Relaxed structures: PbHf0.25Ge0.75O3/NaSbO3 on SrGeO3(001)

Each layer is strained to the substrate's lattice, and an alloy is one ordered cell. In a superlattice, the layers' middles were held while the interfaces relaxed.

Bulk PbHf0.25Ge0.75O3, strained in its (001) plane, started from a⁻a⁻c⁻ tilts (PbHf0.25Ge0.75O3), relaxed in r2SCAN:
{"group": "P4/m", "cell": {"a": 5.378, "c": 8.074}, "sites": [["Ge", "1b", 0, 0, 0.5], ["Ge", "1c", 0.5, 0.5, 0], ["Ge", "1d", 0.5, 0.5, 0.5], ["Hf", "1a", 0, 0, 0], ["O", "2g", 0, 0, 0.2633], ["O", "2h", 0.5, 0.5, 0.2626], ["O", "4j", 0.2363, 0.2903, 0], ["O", "4k", 0.2278, 0.7296, 0.5], ["Pb", "4i", 0, 0.5, 0.2611]]}

Bulk NaSbO3, strained in its (001) plane, started from a⁻a⁻c⁺ tilts (NaSbO3), relaxed in r2SCAN:
{"group": "Pnma", "cell": {"a": 5.378, "b": 7.708, "c": 5.378}, "sites": [["Na", "4c", 0.0387, 0.75, 0.4936], ["O", "4c", 0.0233, 0.25, 0.0857], ["O", "8d", 0.2004, 0.0442, 0.6989], ["Sb", "4a", 0, 0, 0]]}

Bulk NaSbO3, strained in its (001) plane, started from a⁻a⁻c⁻ tilts (NaSbO3), relaxed in r2SCAN:
{"group": "C2/c", "cell": {"a": 9.445, "b": 5.378, "c": 5.378, "beta": 124.61}, "sites": [["Na", "4e", 0, 0.2445, 0.75], ["O", "4e", 0, 0.178, 0.25], ["O", "8f", 0.215, 0.4475, 0.7677], ["Sb", "4d", 0.25, 0.25, 0.5]]}

A superlattice of the two layers (10 Ge, 3 Hf, 11 Na, 72 O, 13 Pb and 11 Sb atoms), relaxed in r2SCAN:
120
Lattice="5.378 0 0 0 5.378 0 0 0.0001 47.4395" pbc="T T T"
Sb 0.007 5.362 0.034
O 3.792 1.177 0.173
Ge 2.655 2.674 0.159
O 4.19 3.785 0.174
O 0.389 0.094 1.946
Na 5.358 2.536 1.86
O 2.293 2.78 1.941
Na 2.699 5.21 1.857
O 3.738 1.043 3.533
O 4.326 3.737 3.534
Sb 2.693 2.679 3.857
Sb 5.365 5.368 3.877
O 1.065 1.599 4.192
O 1.615 4.29 4.19
Na 2.648 0.204 5.774
O 3.148 2.557 5.786
Na 0.034 2.89 5.776
O 4.909 5.245 5.794
O 1.07 1.611 7.367
O 1.619 4.3 7.367
Sb 0 0 7.708
Sb 2.689 2.689 7.708
O 3.759 1.078 8.049
O 4.308 3.767 8.049
O 0.461 0.125 9.635
Na 5.344 2.481 9.635
O 2.228 2.814 9.635
Na 2.723 5.17 9.635
O 3.759 1.078 11.221
O 4.308 3.767 11.221
Sb 0 0 11.562
Sb 2.689 2.689 11.562
O 1.07 1.611 11.903
O 1.619 4.3 11.903
Na 2.655 0.208 13.489
O 3.15 2.564 13.489
Na 0.034 2.897 13.489
O 4.917 5.253 13.489
O 1.07 1.615 15.058
O 1.622 4.305 15.091
Sb 5.374 0.007 15.399
Sb 2.692 2.688 15.407
O 3.754 1.074 15.737
O 4.31 3.77 15.75
O 0.431 0.168 17.316
Na 5.363 2.511 17.33
O 2.257 2.766 17.33
Na 2.71 5.176 17.32
O 4.308 3.772 18.932
O 3.736 1.056 18.996
Sb 0.007 0.004 19.229
Sb 2.684 2.689 19.265
O 1.65 4.345 19.402
O 1.03 1.658 19.577
O 2.985 2.748 21.217
O 5.192 5.266 21.192
Pb 2.695 0.042 21.394
Na 5.375 2.761 21.432
O 1.286 1.574 23.146
O 1.561 4.106 23.24
Hf 0.009 0.016 23.283
Ge 2.71 2.702 23.28
O 3.836 1.287 23.365
O 4.107 3.847 23.381
O 0.048 0.008 25.396
Pb 2.71 0.001 25.391
Pb 0.002 2.702 25.363
O 2.627 2.676 25.38
Ge 0.009 0.002 27.288
O 1.436 1.245 27.326
O 4.126 1.428 27.268
Ge 2.681 2.686 27.288
O 1.249 3.943 27.313
O 3.95 4.123 27.26
O 2.715 2.693 29.202
Pb 5.367 2.688 29.199
Pb 2.69 5.374 29.204
O 5.359 5.373 29.185
Hf 0 0 31.29
O 3.817 1.271 31.29
O 1.271 1.561 31.29
Ge 2.689 2.689 31.29
O 4.107 3.817 31.29
O 1.561 4.107 31.29
O 0 0 33.416
Pb 2.689 0 33.398
Pb 0 2.689 33.398
O 2.689 2.689 33.411
Ge 0 0 35.327
O 1.455 1.225 35.327
O 4.153 1.455 35.327
Ge 2.689 2.689 35.327
O 1.225 3.923 35.327
O 3.923 4.153 35.327
O 0 0 37.239
O 2.689 2.689 37.244
Pb 2.689 0 37.257
Pb 0 2.689 37.257
Ge 2.692 2.696 39.244
O 3.82 1.285 39.348
O 1.278 1.57 39.333
O 4.1 3.827 39.346
O 1.563 4.107 39.332
Hf 0.003 0.005 39.373
O 0.039 0.012 41.468
Pb 2.701 0.015 41.5
Pb 0.049 2.699 41.5
O 2.627 2.703 41.572
Ge 5.374 0.012 43.381
O 4.166 1.439 43.367
Ge 2.71 2.703 43.436
O 3.947 4.184 43.368
O 1.415 1.235 43.464
O 1.215 3.971 43.465
O 2.784 2.701 45.296
Pb 2.682 0.021 45.363
Pb 0.008 2.703 45.359
O 5.257 0.003 45.463
O 1.203 1.552 47.254
O 1.569 4.164 47.258
